Relaxed surfaces of ScFe2 (P63/mmc)

Miller indices refer to the conventional cell with roughly a = 5.0 Å, c = 8.1 Å. A slab's termination, or an adsorbate's site, needn't be the most stable one. Unless it was free, the lattice is the bulk crystal's, which may come from another functional.

A (10-10) slab (24 Fe and 12 Sc atoms, net moment 46.3 μB), relaxed in r2SCAN:
36
Lattice="4.9891 0 0 0 8.1336 0 0 0 26.4256" pbc="T T F"
Sc 0 4.488 7.411
Sc 0 7.713 7.411
Fe 2.495 6.1 7.517
Fe 1.223 2.033 8.247
Fe 3.766 2.033 8.247
Fe 2.495 0.007 8.888
Fe 2.495 4.06 8.888
Fe 1.227 6.1 9.567
Fe 3.762 6.1 9.567
Sc 0 0.504 10.327
Sc 0 3.563 10.327
Fe 2.495 2.033 10.36
Sc 2.495 4.583 11.766
Fe 0 6.1 11.757
Sc 2.495 7.617 11.766
Fe 1.249 2.033 12.512
Fe 3.74 2.033 12.512
Fe 0 0 13.213
Fe 0 4.067 13.213
Fe 1.249 6.1 13.914
Fe 3.74 6.1 13.914
Sc 2.495 0.516 14.66
Fe 0 2.033 14.669
Sc 2.495 3.55 14.66
Sc 0 4.571 16.098
Fe 2.495 6.1 16.066
Sc 0 7.629 16.098
Fe 1.227 2.033 16.859
Fe 3.762 2.033 16.859
Fe 2.495 4.074 17.537
Fe 2.495 8.127 17.537
Fe 1.223 6.1 18.178
Fe 3.766 6.1 18.178
Fe 2.495 2.033 18.909
Sc 0 0.421 19.014
Sc 0 3.646 19.014

A (0001) slab (32 Fe and 16 Sc atoms, net moment 60.6 μB), relaxed in r2SCAN:
48
Lattice="4.9891 0 0 0 8.6413 0 0 0 31.1673" pbc="T T F"
Fe 0 8.613 7.595
Sc 2.495 1.454 7.981
Sc 0 5.716 7.989
Fe 0 1.454 9.452
Fe 1.239 3.61 9.483
Fe 3.75 3.61 9.483
Fe 2.495 5.744 9.477
Fe 1.25 7.897 9.462
Fe 3.739 7.897 9.462
Sc 2.495 1.448 10.983
Sc 0 5.754 10.984
Fe 0 0.002 11.513
Fe 2.495 4.32 11.5
Sc 0 2.883 12.026
Sc 2.495 7.198 12.017
Fe 1.25 0.722 13.542
Fe 3.739 0.722 13.542
Fe 0 7.195 13.54
Fe 2.495 2.881 13.556
Fe 1.246 5.042 13.553
Fe 3.743 5.042 13.553
Sc 0 2.881 15.07
Sc 2.495 7.201 15.065
Fe 0 0 15.576
Fe 2.495 4.321 15.592
Sc 2.495 1.44 16.098
Sc 0 5.761 16.102
Fe 0 1.44 17.611
Fe 1.244 3.598 17.625
Fe 3.745 3.598 17.625
Fe 2.495 5.767 17.628
Fe 1.249 7.92 17.614
Fe 3.741 7.92 17.614
Sc 2.495 1.437 19.142
Sc 0 5.764 19.151
Fe 0 0.001 19.667
Fe 2.495 4.319 19.655
Sc 0 2.872 20.184
Sc 2.495 7.208 20.184
Fe 1.256 0.711 21.685
Fe 3.733 0.711 21.685
Fe 2.495 2.867 21.715
Fe 1.244 5.065 21.706
Fe 3.745 5.065 21.706
Fe 0 7.218 21.69
Sc 0 2.867 23.186
Sc 2.495 7.246 23.178
Fe 2.495 4.349 23.572

A (10-12) slab (32 Fe and 16 Sc atoms, net moment 62.6 μB), relaxed in r2SCAN:
48
Lattice="4.9891 0 0 0 11.8671 0 0 0 26.5058" pbc="T T F"
Sc 0 3.109 7.541
Fe 1.234 0.554 7.939
Fe 3.755 0.554 7.939
Sc 2.495 9.799 8.137
Fe 0 5.97 8.39
Fe 2.495 2.409 8.843
Fe 0 8.324 8.88
Sc 2.495 6.892 9.348
Fe 0 10.805 9.314
Fe 1.217 4.348 9.785
Fe 3.772 4.348 9.785
Sc 0 1.728 10.201
Sc 2.495 11.845 10.421
Fe 1.267 9.222 10.735
Fe 3.722 9.222 10.735
Sc 0 6.616 11.148
Fe 2.495 2.769 11.285
Fe 2.495 5.215 11.752
Fe 0 11.14 11.788
Fe 2.495 7.657 12.245
Sc 0 3.817 12.39
Fe 1.252 1.196 12.777
Fe 3.737 1.196 12.777
Sc 2.495 10.446 13.138
Sc 0 8.707 13.368
Fe 1.242 6.09 13.729
Fe 3.747 6.09 13.729
Sc 2.495 3.469 14.116
Fe 0 11.496 14.261
Fe 2.495 8.013 14.718
Fe 0 2.071 14.754
Fe 0 4.517 15.221
Sc 2.495 0.669 15.357
Fe 1.227 9.93 15.77
Fe 3.762 9.93 15.77
Sc 0 7.308 16.085
Sc 2.495 5.558 16.305
Fe 1.278 2.938 16.721
Fe 3.712 2.938 16.721
Sc 0 0.394 17.158
Fe 2.495 8.348 17.192
Fe 2.495 10.829 17.626
Fe 0 4.877 17.663
Fe 2.495 1.315 18.115
Sc 0 9.354 18.369
Fe 1.26 6.731 18.567
Fe 3.729 6.731 18.567
Sc 2.495 4.177 18.964

A (10-11) slab (48 Fe and 24 Sc atoms, net moment 94.5 μB), relaxed in r2SCAN:
72
Lattice="9.5418 0 0 -2.6086 9.6311 0 0 0 26.3471" pbc="T T F"
Fe 3.514 0.95 7.654
Fe 1.215 0.325 7.861
Sc 6.469 4.348 7.887
Sc 5.16 9.127 7.91
Fe -0.276 5.09 7.977
Sc 1.745 3.027 8.404
Sc 0.429 7.895 8.405
Fe 5.239 0.086 9.091
Fe 4.562 2.565 9.092
Fe 3.921 4.945 9.082
Fe 3.274 7.344 9.087
Fe 6.925 1.868 9.351
Fe 5.603 6.692 9.388
Fe -0.2 1.213 9.634
Fe -2.167 8.48 9.634
Fe -0.901 3.626 9.653
Fe -1.553 6.049 9.655
Sc 1.287 5.516 10.219
Sc 2.614 0.708 10.254
Fe 3.233 3.474 10.933
Sc 6.064 4.233 10.862
Fe 1.94 8.266 10.936
Sc 4.769 9.04 10.865
Fe 0.856 2.812 11.234
Fe -0.445 7.636 11.237
Fe 8.003 2.157 11.574
Fe 6.705 6.994 11.585
Sc 5.207 1.409 11.667
Sc 3.886 6.223 11.663
Sc 0.427 0.115 12.299
Sc -0.886 4.929 12.291
Fe 1.929 4.404 12.85
Fe 1.283 6.804 12.849
Fe 0.632 9.218 12.85
Fe 2.585 1.992 12.85
Fe 4.322 3.761 13.172
Fe 3.023 8.566 13.176
Fe 7.368 0.704 13.497
Fe 6.713 3.109 13.497
Fe 6.062 5.523 13.498
Fe 5.416 7.923 13.498
Sc -0.015 2.581 14.048
Sc -1.311 7.398 14.056
Sc 4.747 1.287 14.681
Sc 3.459 6.104 14.684
Fe 1.95 0.539 14.773
Fe 0.64 5.333 14.762
Fe 7.79 4.691 15.11
Fe 6.488 9.515 15.113
Fe 5.405 4.061 15.411
Fe 4.112 8.853 15.414
Sc 2.576 3.287 15.482
Sc 1.281 8.094 15.485
Sc 7.34 1.988 16.093
Sc 6.058 6.811 16.128
Fe 0.612 1.483 16.713
Fe -0.03 3.847 16.714
Fe -0.644 6.278 16.692
Fe -1.296 8.702 16.694
Fe 3.028 0.828 16.996
Fe 1.742 5.635 16.959
Fe 5.391 0.131 17.256
Fe 4.715 2.61 17.257
Fe 4.071 4.983 17.26
Fe 3.424 7.382 17.265
Sc 6.916 4.432 17.943
Sc 5.6 9.3 17.943
Sc 2.185 3.2 18.437
Fe -1.921 7.237 18.37
Fe 8.738 2.371 18.486
Sc 0.876 7.98 18.46
Fe 6.44 1.746 18.693
